Computed properties of RbCuCoTe2 (I-4m2)

RbCuCoTe2 was modelled from RbCuMnTe2 (I-4m2; itself a constructed crystal) by replacing Mn by Co.

Structure relaxed by r2SCAN in the program VASP. Also run on that structure: PBEsol+SOC (VASP). Relaxed separately: PBEsol (VASP) and the machine-learned potential MACE-MPA-0.

Computing times, on virtual CPUs of a shared Intel Xeon server
Method | k-points | One run
r2SCAN (VASP) | 9×9×9 | not given
r2SCAN (GPAW) | 9×9×9 | 16 min on 8 CPUs
PBEsol (VASP) | 9×9×9 | not given
PBEsol+SOC (VASP) | 9×9×9 | not given
TPSS (VASP) | 9×9×9 | not given
MS-PBEl (VASP) | 9×9×9 | not given
HSE12 (VASP) | 5×5×5 | not given
HSE06 (VASP) | 5×5×5 | not given
MACE-MPA-0 | n/a | under 1 s on 1 CPU
PBEsol+DMFT (w2dynamics) | 8×8×8 | not given
One run is the wall time to compute the 5-atom cell from scratch, at fixed geometry with those k-points, plus any analysis of its bands, orbitals and charges, which differs between methods. DMFT's k-points and times are for primitive cells, which can have fewer atoms, and one run covers its bands and all the iterations of its loop.

r2SCAN tends to overstate a metal's moments. The density of states is a broadened average over interpolated bands, and can be 20% or more from the value at the Fermi level itself. Bulk RbCuCoTe2 was computed with parallel spins. At its relaxed geometry under PBEsol, the lower of two antiparallel starts ends within 15 meV per magnetic atom, so the true order is left open. That test may not hold for r2SCAN, which finds much larger moments.

Tetragonal, I-4m2 (No. 119), with a = 4.272 Å, c = 15.249 Å
Co 2d (1/2, 0, 1/4)
Cu 2c (0, 1/2, 1/4)
Rb 2a (0, 0, 0)
Te 4e (0, 0, 0.3518)

Property | r2SCAN | PBEsol | PBEsol+SOC | MACE-MPA-0
Formation energy (eV/atom) | −0.454 | −0.274 | n/a | −0.331
Spin moment per atom (μB) | 0.56 | 0.36 | 0.48 | n/a
Volume per atom (Å³) | 27.83 | 25.01 | n/a | 27.71
Bulk modulus (GPa) | n/a | n/a | n/a | 21
Density of states at E_F (states/eV per atom) | 0.34 | 0.99 | 0.99 | n/a

It has no band gap in r2SCAN, and the states at the Fermi level are mainly Co d and Te p. Dynamical mean-field theory (PBEsol+DMFT in w2dynamics; U = 7.3 eV and J = 0.88 eV on Co d; a static U of 2 eV on Te p) describes the paramagnet at 600 K. Such results depend on U and J, and a gap is typically 0.6 eV off. The paramagnet is an insulator, whose states are 30% Co d just below the gap and 61% just above. It has a gap of about 1.9 eV and unscreened d moments of up to 2.8 μB.

At 0 K, MACE-MPA-0 finds no imaginary vibration in a supercell of 20 atoms.